Relaxed point defects in ScPd3Sn (Cmcm)

Each is one defect in a periodic cell, named by the atoms that it adds and removes. Nearby atoms may have rearranged, and its site needn't be the most stable one. Unless it was free, the lattice is the bulk crystal's, which may come from another functional.

One interstitial C atom (CPd30Sc10Sn10), relaxed in r2SCAN with the lattice free:
51
Lattice="2.3841 -7.3878 4.7915 2.4698 7.3992 4.766 -9.6694 -0.0636 4.7595" pbc="T T T"
Pd -0.191 -0.808 1.201
Pd -4.558 0.775 3.411
Sc 0.118 -2.127 3.615
Pd -2.19 -0.808 3.561
Pd 0.216 0.768 3.573
Sn -2.195 2.079 3.573
Pd 0.244 3.736 3.552
C -6.019 0.566 4.77
Pd -5.004 -0.877 5.846
Sc -2.568 -5.272 5.902
Pd -5.003 -3.739 5.9
Pd -2.598 0.751 5.945
Pd -2.583 3.627 5.912
Sn -0.085 5.287 5.919
Pd -0.237 -6.634 5.988
Sc 2.221 -5.255 5.99
Pd -0.211 -3.736 5.954
Sn -7.446 -2.225 6.036
Sn -2.542 -2.107 5.98
Sn 2.269 -2.058 5.996
Pd -0.182 -0.781 5.969
Pd 2.231 0.776 5.987
Sc -0.118 2.115 5.964
Sc -4.947 2.161 5.988
Pd 2.26 3.647 6.002
Pd -7.564 0.692 6.086
Sn -4.757 -5.153 8.307
Pd -2.205 -3.687 8.349
Sc 0.159 -2.141 8.342
Pd -4.654 0.731 8.304
Pd 0.232 0.763 8.335
Sn -2.251 2.003 8.349
Pd 0.271 3.704 8.331
Sc -2.146 5.122 8.251
Pd -7.131 -3.711 8.408
Sc -4.696 -2.111 8.364
Pd -7.025 -0.842 8.383
Pd -2.2 -0.789 8.379
Pd 2.702 -0.753 8.362
Sn -7.069 2.049 8.402
Sn 2.647 2.058 8.36
Pd -4.587 3.688 8.361
Sc -7.046 5.208 8.36
Pd -4.49 6.542 8.404
Sn -2.57 -2.111 10.745
Pd -0.146 -0.847 10.712
Sc -4.908 2.048 10.73
Pd -5.061 -3.774 10.781
Pd -4.991 -0.8 10.755
Pd -2.545 0.739 10.822
Pd -4.53 0.738 13.149

One interstitial H atom (HPd24Sc8Sn8), relaxed in r2SCAN with the lattice free:
41
Lattice="-2.3384 7.3238 -4.7663 -2.4824 -7.3661 -4.7599 -9.6985 -0.0932 0.0278" pbc="T T T"
H -9.089 0.391 -9.043
Pd -9.927 -0.937 -8.302
Pd -5.066 -0.809 -8.342
Pd -12.35 0.662 -8.312
Pd -7.445 0.704 -8.331
Sn -4.693 -5.317 -5.967
Sc -4.709 -2.16 -5.961
Pd -4.638 0.731 -5.961
Pd -4.592 3.668 -5.964
Sc -7.039 5.149 -5.968
Sn -9.564 -5.37 -5.936
Pd -11.935 -3.749 -5.926
Pd -7.068 -3.711 -5.945
Sc -9.543 -2.228 -5.908
Pd -11.883 -0.874 -5.927
Pd -7.051 -0.834 -5.938
Pd -9.486 0.703 -5.935
Sn -11.939 1.941 -5.917
Sn -7.082 1.999 -5.948
Pd -9.412 3.625 -5.921
Sc -11.885 5.105 -5.934
Sc -2.64 -5.236 -3.57
Pd -5.12 -3.748 -3.58
Sn -2.63 -2.071 -3.58
Pd -9.915 -0.862 -3.555
Pd -5.074 -0.827 -3.579
Pd -7.499 0.708 -3.554
Pd -2.673 0.736 -3.566
Sc -9.836 2.019 -3.556
Sc -5.003 2.103 -3.597
Pd -2.592 3.613 -3.583
Sn -4.949 5.217 -3.553
Sc -7.545 -5.198 -3.514
Pd -9.982 -3.79 -3.535
Sn -7.466 -2.107 -3.548
Pd -7.462 3.586 -3.544
Sn -9.85 5.187 -3.541
Pd -4.629 0.728 -1.264
Pd -7.05 -0.837 -1.157
Pd -2.158 -0.802 -1.191
Pd -9.472 0.686 -1.164

One Sn vacancy (Pd36Sc12Sn11), relaxed in r2SCAN:
59
Lattice="0 0 9.5102 -7.1515 -7.4584 0 7.1515 -7.4584 0" pbc="T T T"
Sc -0.252 -12.633 1.19
Pd -2.823 -11.28 1.19
Pd 2.101 -11.194 1.19
Pd -0.393 -9.714 1.19
Sn -4.962 -9.503 1.19
Sn 4.477 -9.518 1.19
Pd 1.949 -8.285 1.19
Pd -0.473 -6.789 1.19
Pd -5.032 -6.67 1.19
Pd 4.393 -6.692 1.19
Sc -2.634 -5.264 1.19
Sc 2.035 -5.347 1.19
Pd -0.283 -3.74 1.19
Pd -0.287 -0.783 1.19
Sc -2.288 -9.537 3.334
Pd 0.071 -14.105 3.54
Pd 0.079 -8.235 3.526
Pd -2.348 -6.675 3.52
Pd 2.46 -6.657 3.543
Pd 0.072 -11.132 3.615
Sc 2.397 -9.584 3.559
Pd -4.684 -8.249 3.568
Pd 4.867 -8.232 3.562
Sn 0.019 -5.363 3.573
Sn -4.736 -5.337 3.575
Sn 4.821 -5.332 3.583
Pd -2.328 -3.691 3.566
Pd 2.473 -3.691 3.575
Sc 0.035 -2.15 3.563
Sc -0.128 -12.771 5.945
Pd -2.515 -11.191 5.945
Pd 2.225 -11.21 5.945
Sn -4.907 -9.577 5.945
Sn 4.617 -9.562 5.945
Sn -0.172 -9.535 5.945
Pd -2.559 -8.28 5.945
Pd 2.212 -8.25 5.945
Pd -4.936 -6.678 5.945
Pd -0.173 -6.687 5.945
Pd 4.581 -6.673 5.945
Sc -2.515 -5.335 5.945
Sc 2.263 -5.296 5.945
Pd -0.168 -3.766 5.945
Pd -0.163 -0.796 5.945
Pd 0.072 -11.132 8.275
Sc 2.397 -9.584 8.331
Pd -4.684 -8.249 8.322
Pd 4.867 -8.232 8.328
Pd 2.46 -6.657 8.347
Sn 0.019 -5.363 8.317
Sn -4.736 -5.337 8.315
Sn 4.821 -5.332 8.307
Pd -2.328 -3.691 8.324
Pd 2.473 -3.691 8.315
Sc 0.035 -2.15 8.327
Pd 0.071 -14.105 8.35
Pd 0.079 -8.235 8.364
Pd -2.348 -6.675 8.37
Sc -2.288 -9.537 8.556
